Relaxed crystal structures

PdPt2In6 (P-3m1), relaxed in r2SCAN:
{"group": "P-3m1", "cell": {"a": 4.539, "c": 11.02}, "sites": [["Pd", "1a", 0, 0, 0], ["Pt", "2d", "1/3", "2/3", 0.6672], ["In", "2c", 0, 0, 0.2505], ["In", "2d", "1/3", "2/3", 0.9185], ["In", "2d", "1/3", "2/3", 0.4162]]}

MgPd4In3 (Im-3m), relaxed in PBEsol:
{"group": "Im-3m", "cell": {"a": 6.446}, "sites": [["Mg", "2a", 0, 0, 0], ["In", "6b", 0, 0.5, 0.5], ["Pd", "8c", 0.25, 0.25, 0.25]]}

LiPd4In3 (Im-3m), relaxed in r2SCAN:
{"group": "Im-3m", "cell": {"a": 6.432}, "sites": [["Li", "2a", 0, 0, 0], ["In", "6b", 0, 0.5, 0.5], ["Pd", "8c", 0.25, 0.25, 0.25]]}

MgPdPt3In3 (R-3m), relaxed in PBEsol:
{"group": "R-3m", "cell": {"a": 9.141, "c": 5.609}, "sites": [["Mg", "3a", 0, 0, 0], ["Pd", "3b", 0, 0, 0.5], ["In", "9e", 0.5, 0, 0], ["Pt", "9d", 0.5, 0, 0.5]]}

Pd3ZnIn2 (P-3m1), relaxed in r2SCAN:
{"group": "P-3m1", "cell": {"a": 4.505, "c": 5.58}, "sites": [["Zn", "1a", 0, 0, 0], ["Pd", "1b", 0, 0, 0.5], ["Pd", "2d", "1/3", "2/3", 0.1609], ["In", "2d", "1/3", "2/3", 0.6743]]}

Pd3CuIn2 (P-3m1), relaxed in PBEsol:
{"group": "P-3m1", "cell": {"a": 4.455, "c": 5.495}, "sites": [["Cu", "1a", 0, 0, 0], ["Pd", "1b", 0, 0, 0.5], ["Pd", "2d", "1/3", "2/3", 0.1709], ["In", "2d", "1/3", "2/3", 0.6843]]}

Pd3ZnIn2 (P-3m1), relaxed in PBEsol:
{"group": "P-3m1", "cell": {"a": 4.478, "c": 5.545}, "sites": [["Zn", "1a", 0, 0, 0], ["Pd", "1b", 0, 0, 0.5], ["Pd", "2d", "1/3", "2/3", 0.1608], ["In", "2d", "1/3", "2/3", 0.6738]]}

Pd3ZnIn2 (P4/mmm), relaxed in r2SCAN:
{"group": "P4/mmm", "cell": {"a": 3.187, "c": 9.612}, "sites": [["Zn", "1a", 0, 0, 0], ["Pd", "2h", 0.5, 0.5, 0.1505], ["In", "2g", 0, 0, 0.324], ["Pd", "1d", 0.5, 0.5, 0.5]]}

Pd2In3 (P-3m1), relaxed in PBEsol:
{"group": "P-3m1", "cell": {"a": 4.536, "c": 5.501}, "sites": [["In", "1a", 0, 0, 0], ["Pd", "2d", "1/3", "2/3", 0.1476], ["In", "2d", "1/3", "2/3", 0.6437]]}

LiPd6ZnIn4 (P-3m1), relaxed in r2SCAN:
{"group": "P-3m1", "cell": {"a": 4.518, "c": 11.097}, "sites": [["Li", "1a", 0, 0, 0], ["Zn", "1b", 0, 0, 0.5], ["Pd", "2c", 0, 0, 0.2561], ["Pd", "2d", "1/3", "2/3", 0.0872], ["Pd", "2d", "1/3", "2/3", 0.5816], ["In", "2d", "1/3", "2/3", 0.3374], ["In", "2d", "1/3", "2/3", 0.8426]]}
